Relaxed structures: amorphous Nb0.8Zr0.2O2.4 on 4H-SiC

The learned potential PET-MAD made the insulator by melting and quenching. DFT then relaxed each cell, the stacks only partly.

A periodic stack with two interfaces, and hydrogen caps where the channel is cut (C120H24Nb20O72Si120Zr5), relaxed in r2SCAN:
361
Lattice="9.2284 5.328 0 -9.2284 5.328 0 0 0 47.8729" pbc="T T T"
Si 1.525 2.642 -0.004
Si -3.063 5.306 0.021
Si -0.008 5.314 0.022
Si 3.081 5.3 0.008
Si -4.614 7.965 0.002
Si 1.55 7.986 0.04
Si 0.001 10.636 0.025
C -0.012 1.766 0.602
C -4.606 4.419 0.621
C -1.535 4.434 0.642
C 1.534 4.424 0.614
C 4.607 4.41 0.638
C 7.674 4.44 0.618
C -6.166 7.083 0.598
C -3.057 7.093 0.608
C 0.008 7.091 0.613
C 3.09 7.09 0.611
C 6.161 7.089 0.602
C 1.545 9.761 0.646
Si -3.074 1.774 2.501
Si -0.004 1.774 2.506
Si -7.686 4.44 2.522
Si -4.613 4.433 2.509
Si -1.539 4.439 2.522
Si 1.539 4.436 2.512
Si 4.614 4.433 2.514
Si 7.683 4.44 2.508
Si -6.158 7.099 2.504
Si -3.07 7.103 2.507
Si 0.001 7.099 2.514
Si 3.082 7.102 2.508
C -1.538 0.888 3.142
C 1.538 0.888 3.142
C -6.152 3.552 3.142
C -3.076 3.552 3.142
C 0 3.552 3.142
C 3.076 3.552 3.142
C 6.152 3.552 3.142
C -4.614 6.216 3.142
C -1.538 6.216 3.142
C 1.538 6.216 3.142
C 4.614 6.216 3.142
C 0 8.88 3.142
Si -1.538 0.888 5.036
Si 1.538 0.888 5.036
Si -6.152 3.552 5.036
Si -3.076 3.552 5.036
Si 0 3.552 5.036
Si 3.076 3.552 5.036
Si 6.152 3.552 5.036
Si -4.614 6.216 5.036
Si -1.538 6.216 5.036
Si 1.538 6.216 5.036
Si 4.614 6.216 5.036
Si 0 8.88 5.036
C -3.076 1.776 5.666
C 0 1.776 5.666
C 3.076 1.776 5.666
C -7.69 4.44 5.666
C -4.614 4.44 5.666
C -1.538 4.44 5.666
C 1.538 4.44 5.666
C 4.614 4.44 5.666
C 7.69 4.44 5.666
C -3.076 7.104 5.666
C 0 7.104 5.666
C 3.076 7.104 5.666
Si -3.076 1.776 7.554
Si 0 1.776 7.554
Si 3.076 1.776 7.554
Si -7.69 4.44 7.554
Si -4.614 4.44 7.554
Si -1.538 4.44 7.554
Si 1.538 4.44 7.554
Si 4.614 4.44 7.554
Si 7.69 4.44 7.554
Si -3.076 7.104 7.554
Si 0 7.104 7.554
Si 3.076 7.104 7.554
C 0 0 8.178
C -4.614 2.664 8.178
C -1.538 2.664 8.178
C 1.538 2.664 8.178
C 4.614 2.664 8.178
C -6.152 5.328 8.178
C -3.076 5.328 8.178
C 0 5.328 8.178
C 3.076 5.328 8.178
C 6.152 5.328 8.178
C -1.538 7.992 8.178
C 1.538 7.992 8.178
Si 0 0 10.071
Si -4.614 2.664 10.071
Si -1.538 2.664 10.071
Si 1.538 2.664 10.071
Si 4.614 2.664 10.071
Si -6.152 5.328 10.071
Si -3.076 5.328 10.071
Si 0 5.328 10.071
Si 3.076 5.328 10.071
Si 6.152 5.328 10.071
Si -1.538 7.992 10.071
Si 1.538 7.992 10.071
C -3.076 1.776 10.702
C 0 1.776 10.702
C 3.076 1.776 10.702
C -7.69 4.44 10.702
C -4.614 4.44 10.702
C -1.538 4.44 10.702
C 1.538 4.44 10.702
C 4.614 4.44 10.702
C 7.69 4.44 10.702
C -3.076 7.104 10.702
C 0 7.104 10.702
C 3.076 7.104 10.702
H -3.076 1.776 11.772
H 0 1.776 11.772
H 3.076 1.776 11.772
H -7.69 4.44 11.772
H -4.614 4.44 11.772
H -1.538 4.44 11.772
H 1.538 4.44 11.772
H 4.614 4.44 11.772
H 7.69 4.44 11.772
H -3.076 7.104 11.772
H 0 7.104 11.772
H 3.076 7.104 11.772
H -3.076 1.776 15.632
H 0 1.776 15.632
H 3.076 1.776 15.632
H -7.69 4.44 15.632
H -4.614 4.44 15.632
H -1.538 4.44 15.632
H 1.538 4.44 15.632
H 4.614 4.44 15.632
H 7.69 4.44 15.632
H -3.076 7.104 15.632
H 0 7.104 15.632
H 3.076 7.104 15.632
C -3.076 1.776 16.702
C 0 1.776 16.702
C 3.076 1.776 16.702
C -7.69 4.44 16.702
C -4.614 4.44 16.702
C -1.538 4.44 16.702
C 1.538 4.44 16.702
C 4.614 4.44 16.702
C 7.69 4.44 16.702
C -3.076 7.104 16.702
C 0 7.104 16.702
C 3.076 7.104 16.702
Si 0 0 17.333
Si -4.614 2.664 17.333
Si -1.538 2.664 17.333
Si 1.538 2.664 17.333
Si 4.614 2.664 17.333
Si -6.152 5.328 17.333
Si -3.076 5.328 17.333
Si 0 5.328 17.333
Si 3.076 5.328 17.333
Si 6.152 5.328 17.333
Si -1.538 7.992 17.333
Si 1.538 7.992 17.333
C 0 0 19.227
C -4.614 2.664 19.227
C -1.538 2.664 19.227
C 1.538 2.664 19.227
C 4.614 2.664 19.227
C -6.152 5.328 19.227
C -3.076 5.328 19.227
C 0 5.328 19.227
C 3.076 5.328 19.227
C 6.152 5.328 19.227
C -1.538 7.992 19.227
C 1.538 7.992 19.227
Si -3.076 1.776 19.85
Si 0 1.776 19.85
Si 3.076 1.776 19.85
Si -7.69 4.44 19.85
Si -4.614 4.44 19.85
Si -1.538 4.44 19.85
Si 1.538 4.44 19.85
Si 4.614 4.44 19.85
Si 7.69 4.44 19.85
Si -3.076 7.104 19.85
Si 0 7.104 19.85
Si 3.076 7.104 19.85
C -3.076 1.776 21.738
C 0 1.776 21.738
C 3.076 1.776 21.738
C -7.69 4.44 21.738
C -4.614 4.44 21.738
C -1.538 4.44 21.738
C 1.538 4.44 21.738
C 4.614 4.44 21.738
C 7.69 4.44 21.738
C -3.076 7.104 21.738
C 0 7.104 21.738
C 3.076 7.104 21.738
Si -1.538 0.888 22.369
Si 1.538 0.888 22.369
Si -6.152 3.552 22.369
Si -3.076 3.552 22.369
Si 0 3.552 22.369
Si 3.076 3.552 22.369
Si 6.152 3.552 22.369
Si -4.614 6.216 22.369
Si -1.538 6.216 22.369
Si 1.538 6.216 22.369
Si 4.614 6.216 22.369
Si 0 8.88 22.369
C -1.538 0.888 24.262
C 1.538 0.888 24.262
C -6.152 3.552 24.262
C -3.076 3.552 24.262
C 0 3.552 24.262
C 3.076 3.552 24.262
C 6.152 3.552 24.262
C -4.614 6.216 24.262
C -1.538 6.216 24.262
C 1.538 6.216 24.262
C 4.614 6.216 24.262
C 0 8.88 24.262
Si 0.001 1.777 24.875
Si 3.077 1.777 24.888
Si -7.686 4.438 24.855
Si -4.617 4.435 24.866
Si -1.534 4.441 24.872
Si 1.538 4.445 24.893
Si 7.688 4.44 24.935
Si -3.071 7.113 24.905
Si -0.01 7.1 24.922
Si 3.076 7.108 24.884
Si 6.153 7.101 24.882
Si 4.609 4.442 24.955
C -3.075 1.784 26.749
C -7.682 4.439 26.706
C -4.615 4.44 26.734
C -1.533 4.446 26.75
C 0.006 1.791 26.751
C 1.536 4.454 26.765
C -6.153 7.101 26.783
C -3.069 7.125 26.807
C 3.071 7.136 26.754
C 7.693 4.455 26.879
C -0.025 7.099 26.852
C 4.593 4.456 26.957
Si -1.539 2.67 27.323
Si -6.155 5.306 27.329
Si -3.074 5.319 27.304
Si -4.613 2.668 27.378
Si 1.547 2.682 27.375
Si -9.175 5.347 27.362
Si -0.003 5.302 27.435
Si 1.528 8.017 27.353
Si 2.998 5.406 27.477
Si 6.164 5.389 27.526
Si -4.624 7.955 27.462
Si -1.553 8.008 27.556
O -3.134 5.258 28.945
O -8.809 5.416 28.949
O -4.536 2.637 29.002
O -1.503 2.713 28.99
O 1.52 2.731 29.007
O -6.11 5.226 28.998
O 2.667 5.71 29.05
O 1.47 8.161 28.989
O -0.018 5.107 29.083
O 6.223 5.672 29.138
O -4.63 7.601 29.113
O -1.661 8.028 29.216
Zr 0.102 3.413 30.179
Nb -4.329 6.039 30.156
Zr -3.114 2.035 30.268
Nb -7.624 4.813 30.331
Nb 1.776 6.812 30.494
O -0.204 9.558 31.015
O -3.747 3.965 31.189
O 0.02 6.915 31.167
Nb -1.465 8.28 31.201
O 2.267 8.482 31.228
O 1.314 1.131 31.258
O 5.955 3.866 31.438
O -5.735 5.498 31.444
O -1.302 2.491 31.522
O -3.203 6.521 31.532
O 2.886 5.662 31.582
O 0.41 4.233 32.042
O 5.388 6.479 31.962
Nb 4.339 4.507 32.162
O 3.383 2.941 32.359
Nb -3.878 4.776 32.868
Nb -6.806 6.524 32.939
Nb -0.613 3.21 33.206
O -1.225 8.599 33.173
O -2.118 4.566 33.419
O -7.743 4.957 33.575
O 1.034 2.269 33.693
O -4.518 3.161 33.733
O -1.855 1.515 33.812
O -5.109 5.999 33.772
O 4.654 5.072 33.949
Nb 5.521 6.801 33.915
Nb -0.04 9.454 34.408
O -0.775 3.237 35.293
O 0.597 8.185 35.339
O 8.546 5.447 35.764
O 5.876 6.951 35.874
Nb -1.5 1.777 36.118
O -1.354 2.29 37.977
O 4.317 3.114 39.149
Nb -1.415 2.98 39.785
O -2.531 4.367 40.024
O 0.213 3.647 40.372
Nb 4.361 3.037 40.844
O -1.817 1.583 40.935
O -1.987 7.196 40.986
O -4.539 6.468 41.223
O 1.29 6.584 41.302
O 2.66 3.82 41.37
O 5.679 4.339 41.355
O -0.612 9.422 41.547
Nb 1.029 4.784 41.783
Nb -2.91 5.588 41.826
Nb -0.371 7.586 41.813
O -0.795 5.369 42.128
Zr 7.075 5.358 42.181
O -3.024 3.904 42.591
O -3.2 6.435 43.518
O -0.416 7.588 43.64
O 1.305 4.449 43.68
O 5.927 6.593 43.725
O -0.943 3.056 43.877
O 4.444 4.151 43.892
O 7.814 4.755 43.996
O 3.256 7.017 44.137
O 1.477 9.418 44.052
O -4.777 4.274 44.237
Zr -2.931 3.055 44.464
Nb 4.501 5.554 44.894
Nb 2.938 8.659 44.906
Nb -0.285 9.099 44.99
Nb 0.27 3.733 45.093
Zr -4.385 6.206 45.089
O 1.385 2.671 46.195
O -1.534 2.835 46.213
O -6.045 5.209 46.211
O -0.038 5.206 46.227
O -3.083 5.275 46.229
O 5.923 5.293 46.225
O 4.667 7.925 46.182
O -1.373 8.097 46.231
O 3.137 5.242 46.252
O -4.603 7.789 46.254
O 1.567 8.077 46.268
O 0.024 10.506 46.271
Si 6.12 5.307 47.849
Si 4.638 7.968 47.844
Si -1.549 2.67 47.851
Si -6.148 5.296 47.859
Si -1.521 7.998 47.867

A periodic stack with two interfaces, and hydrogen caps where the channel is cut (C120H24Nb20O72Si120Zr5), relaxed in r2SCAN:
361
Lattice="9.2284 5.328 0 -9.2284 5.328 0 0 0 44.7443" pbc="T T T"
Si 1.546 2.678 0.033
Si -6.141 5.309 0.039
Si -0.033 5.332 0.082
Si 3.084 5.309 0.082
C 0.021 1.745 0.585
C -3.045 1.778 0.583
C 3.082 1.778 0.593
C 7.692 4.451 0.568
C -3.066 7.108 0.561
C 0.012 7.121 0.583
C 3.109 7.092 0.628
C 1.558 9.728 0.618
C -4.613 4.443 0.655
C -1.558 4.435 0.66
C 1.523 4.442 0.663
C 4.621 4.437 0.688
Si -3.069 1.775 2.496
Si 0.003 1.766 2.501
Si 3.077 1.777 2.509
Si -4.614 4.439 2.522
Si -1.547 4.437 2.527
Si 1.535 4.438 2.536
Si 4.619 4.439 2.536
Si 7.69 4.442 2.487
Si -3.073 7.105 2.488
Si 0.003 7.112 2.499
Si 3.082 7.106 2.513
Si 1.541 9.755 2.506
C -1.538 0.888 3.142
C 1.538 0.888 3.142
C -6.152 3.552 3.142
C -3.076 3.552 3.142
C 0 3.552 3.142
C 3.076 3.552 3.142
C 6.152 3.552 3.142
C -4.614 6.216 3.142
C -1.538 6.216 3.142
C 1.538 6.216 3.142
C 4.614 6.216 3.142
C 0 8.88 3.142
Si -1.538 0.888 5.036
Si 1.538 0.888 5.036
Si -6.152 3.552 5.036
Si -3.076 3.552 5.036
Si 0 3.552 5.036
Si 3.076 3.552 5.036
Si 6.152 3.552 5.036
Si -4.614 6.216 5.036
Si -1.538 6.216 5.036
Si 1.538 6.216 5.036
Si 4.614 6.216 5.036
Si 0 8.88 5.036
C -3.076 1.776 5.666
C 0 1.776 5.666
C 3.076 1.776 5.666
C -7.69 4.44 5.666
C -4.614 4.44 5.666
C -1.538 4.44 5.666
C 1.538 4.44 5.666
C 4.614 4.44 5.666
C 7.69 4.44 5.666
C -3.076 7.104 5.666
C 0 7.104 5.666
C 3.076 7.104 5.666
Si -3.076 1.776 7.554
Si 0 1.776 7.554
Si 3.076 1.776 7.554
Si -7.69 4.44 7.554
Si -4.614 4.44 7.554
Si -1.538 4.44 7.554
Si 1.538 4.44 7.554
Si 4.614 4.44 7.554
Si 7.69 4.44 7.554
Si -3.076 7.104 7.554
Si 0 7.104 7.554
Si 3.076 7.104 7.554
C 0 0 8.178
C -4.614 2.664 8.178
C -1.538 2.664 8.178
C 1.538 2.664 8.178
C 4.614 2.664 8.178
C -6.152 5.328 8.178
C -3.076 5.328 8.178
C 0 5.328 8.178
C 3.076 5.328 8.178
C 6.152 5.328 8.178
C -1.538 7.992 8.178
C 1.538 7.992 8.178
Si 0 0 10.071
Si -4.614 2.664 10.071
Si -1.538 2.664 10.071
Si 1.538 2.664 10.071
Si 4.614 2.664 10.071
Si -6.152 5.328 10.071
Si -3.076 5.328 10.071
Si 0 5.328 10.071
Si 3.076 5.328 10.071
Si 6.152 5.328 10.071
Si -1.538 7.992 10.071
Si 1.538 7.992 10.071
C -3.076 1.776 10.702
C 0 1.776 10.702
C 3.076 1.776 10.702
C -7.69 4.44 10.702
C -4.614 4.44 10.702
C -1.538 4.44 10.702
C 1.538 4.44 10.702
C 4.614 4.44 10.702
C 7.69 4.44 10.702
C -3.076 7.104 10.702
C 0 7.104 10.702
C 3.076 7.104 10.702
H -3.076 1.776 11.772
H 0 1.776 11.772
H 3.076 1.776 11.772
H -7.69 4.44 11.772
H -4.614 4.44 11.772
H -1.538 4.44 11.772
H 1.538 4.44 11.772
H 4.614 4.44 11.772
H 7.69 4.44 11.772
H -3.076 7.104 11.772
H 0 7.104 11.772
H 3.076 7.104 11.772
H -3.076 1.776 15.632
H 0 1.776 15.632
H 3.076 1.776 15.632
H -7.69 4.44 15.632
H -4.614 4.44 15.632
H -1.538 4.44 15.632
H 1.538 4.44 15.632
H 4.614 4.44 15.632
H 7.69 4.44 15.632
H -3.076 7.104 15.632
H 0 7.104 15.632
H 3.076 7.104 15.632
C -3.076 1.776 16.702
C 0 1.776 16.702
C 3.076 1.776 16.702
C -7.69 4.44 16.702
C -4.614 4.44 16.702
C -1.538 4.44 16.702
C 1.538 4.44 16.702
C 4.614 4.44 16.702
C 7.69 4.44 16.702
C -3.076 7.104 16.702
C 0 7.104 16.702
C 3.076 7.104 16.702
Si 0 0 17.333
Si -4.614 2.664 17.333
Si -1.538 2.664 17.333
Si 1.538 2.664 17.333
Si 4.614 2.664 17.333
Si -6.152 5.328 17.333
Si -3.076 5.328 17.333
Si 0 5.328 17.333
Si 3.076 5.328 17.333
Si 6.152 5.328 17.333
Si -1.538 7.992 17.333
Si 1.538 7.992 17.333
C 0 0 19.227
C -4.614 2.664 19.227
C -1.538 2.664 19.227
C 1.538 2.664 19.227
C 4.614 2.664 19.227
C -6.152 5.328 19.227
C -3.076 5.328 19.227
C 0 5.328 19.227
C 3.076 5.328 19.227
C 6.152 5.328 19.227
C -1.538 7.992 19.227
C 1.538 7.992 19.227
Si -3.076 1.776 19.85
Si 0 1.776 19.85
Si 3.076 1.776 19.85
Si -7.69 4.44 19.85
Si -4.614 4.44 19.85
Si -1.538 4.44 19.85
Si 1.538 4.44 19.85
Si 4.614 4.44 19.85
Si 7.69 4.44 19.85
Si -3.076 7.104 19.85
Si 0 7.104 19.85
Si 3.076 7.104 19.85
C -3.076 1.776 21.738
C 0 1.776 21.738
C 3.076 1.776 21.738
C -7.69 4.44 21.738
C -4.614 4.44 21.738
C -1.538 4.44 21.738
C 1.538 4.44 21.738
C 4.614 4.44 21.738
C 7.69 4.44 21.738
C -3.076 7.104 21.738
C 0 7.104 21.738
C 3.076 7.104 21.738
Si -1.538 0.888 22.369
Si 1.538 0.888 22.369
Si -6.152 3.552 22.369
Si -3.076 3.552 22.369
Si 0 3.552 22.369
Si 3.076 3.552 22.369
Si 6.152 3.552 22.369
Si -4.614 6.216 22.369
Si -1.538 6.216 22.369
Si 1.538 6.216 22.369
Si 4.614 6.216 22.369
Si 0 8.88 22.369
C -1.538 0.888 24.262
C 1.538 0.888 24.262
C -6.152 3.552 24.262
C -3.076 3.552 24.262
C 0 3.552 24.262
C 3.076 3.552 24.262
C 6.152 3.552 24.262
C -4.614 6.216 24.262
C -1.538 6.216 24.262
C 1.538 6.216 24.262
C 4.614 6.216 24.262
C 0 8.88 24.262
Si -3.079 1.778 24.908
Si 0.004 1.772 24.903
Si 3.073 1.775 24.887
Si -7.693 4.444 24.912
Si -4.615 4.439 24.89
Si -1.538 4.441 24.886
Si 1.535 4.434 24.908
Si 4.616 4.439 24.905
Si 7.689 4.442 24.884
Si -3.079 7.099 24.91
Si -0.004 7.103 24.87
Si 3.074 7.104 24.87
C -0.019 7.108 26.735
C 3.059 7.104 26.735
C -3.092 1.789 26.827
C 0.003 1.768 26.793
C 3.067 1.776 26.753
C -7.703 4.447 26.839
C -4.624 4.439 26.774
C -1.538 4.443 26.761
C 1.526 4.43 26.832
C 4.614 4.441 26.82
C 7.676 4.445 26.755
C -3.088 7.093 26.84
Si 1.542 2.63 27.449
Si -1.52 2.672 27.407
Si 4.582 2.653 27.425
Si -6.147 5.347 27.412
Si -3.076 5.289 27.42
Si -0.02 5.349 27.383
Si 3.067 5.343 27.383
Si 6.163 5.333 27.419
Si -1.539 8.01 27.367
Si 1.515 7.973 27.358
Si 4.566 7.998 27.39
Si 9.19 5.331 27.45
O -1.409 2.765 29.02
O -6.007 5.447 29.047
O -0.136 5.473 29.039
O 3.075 5.527 29.02
O 1.462 7.779 28.99
O -1.403 8.07 29.012
O 4.323 8.059 29.041
O 1.687 2.517 29.086
O 4.426 2.613 29.061
O -3.071 5.081 29.065
O 6.293 5.344 29.065
O 8.99 5.341 29.074
Nb 3.126 1.985 30.335
Nb 2.976 6.959 30.275
Nb -0.197 7.236 30.317
Zr -1.321 4.216 30.373
Zr -4.599 4.464 30.385
Nb 7.591 4.998 30.43
O -0.031 8.999 31.137
O -1.331 6.179 31.219
O 1.417 6.551 31.219
O 2.881 8.828 31.152
O 6.38 3.868 31.336
O -4.886 6.176 31.274
O -3.014 3.647 31.376
O 4.342 6.337 31.38
O 3.307 3.406 31.48
O -7.516 6.078 31.615
O 7.401 6.342 31.693
O -0.551 3.338 31.975
Zr 4.734 4.628 32.241
Nb -7.724 4.473 32.345
Nb -1.987 2.645 33.003
O -0.13 9.844 33.495
O -3.754 2.895 33.724
O -6.517 4.143 33.752
O 3.315 4.992 33.784
O 5.837 5.047 33.957
O -1.593 4.338 34.091
O -1.275 1.594 34.546
Nb 7.686 4.664 34.722
Zr -5.018 3.722 35.04
O 1.77 1.408 35.107
O -2.088 8.278 35.102
Nb 4.175 5.006 35.361
O -4.119 5.471 35.449
O 4.408 3.215 35.715
Nb -1.544 4.401 35.907
O 4.479 7.011 35.879
Nb 0.395 1.516 36.104
Zr -3.418 7.147 36.215
O -0.435 10.399 36.173
O -0.029 3.436 36.373
O 6.124 5.202 36.48
O -2.978 3.332 36.579
O 2.684 5.454 36.637
O -1.635 6.075 36.616
O 2.792 8.676 36.658
Nb 6.086 6.861 37.3
Nb 2.981 7.081 37.529
O 1.037 1.239 37.952
O -1.549 1.575 38.242
O -3.9 7.422 38.184
O 4.658 6.926 38.493
O 2.005 7.086 39.159
Nb -0.019 1.188 39.495
Nb -3.942 7.527 40.019
O 8.286 5.045 40.177
O -1.9 7.246 40.286
O -0.099 2.825 40.426
O 3.798 3.284 40.585
O -7.694 5.905 40.597
O -4.416 5.918 40.702
O -2.969 3.459 40.752
O 6.078 3.938 40.89
O 3.825 6.111 40.991
O 0.613 8.461 40.96
O -6.024 3.578 41.052
O 1.136 5.304 41.113
Nb 2.124 6.831 41.068
Nb -1.292 8.68 41.23
Nb -4.16 4.16 41.76
Nb -7.468 4.583 41.846
Nb 4.458 4.505 41.98
Nb 0.14 3.715 42.113
O 1.755 7.894 43.033
O -1.491 8.109 43.029
O -4.492 2.79 43.126
O -1.24 2.831 43.094
O 1.449 2.837 43.088
O 4.542 2.897 43.115
O -3.165 5.203 43.102
O -6.18 5.261 43.125
O 5.907 5.269 43.092
O 0.237 10.432 43.05
O 3.088 5.2 43.2
O -0.138 5.257 43.195
Si -4.588 2.675 44.736
Si -1.505 2.679 44.739
Si 4.616 2.695 44.736
Si -3.091 5.311 44.724
Si 6.12 5.327 44.718
Si 1.598 7.942 44.678
Si -1.528 8.009 44.687
Si 0.04 10.604 44.694
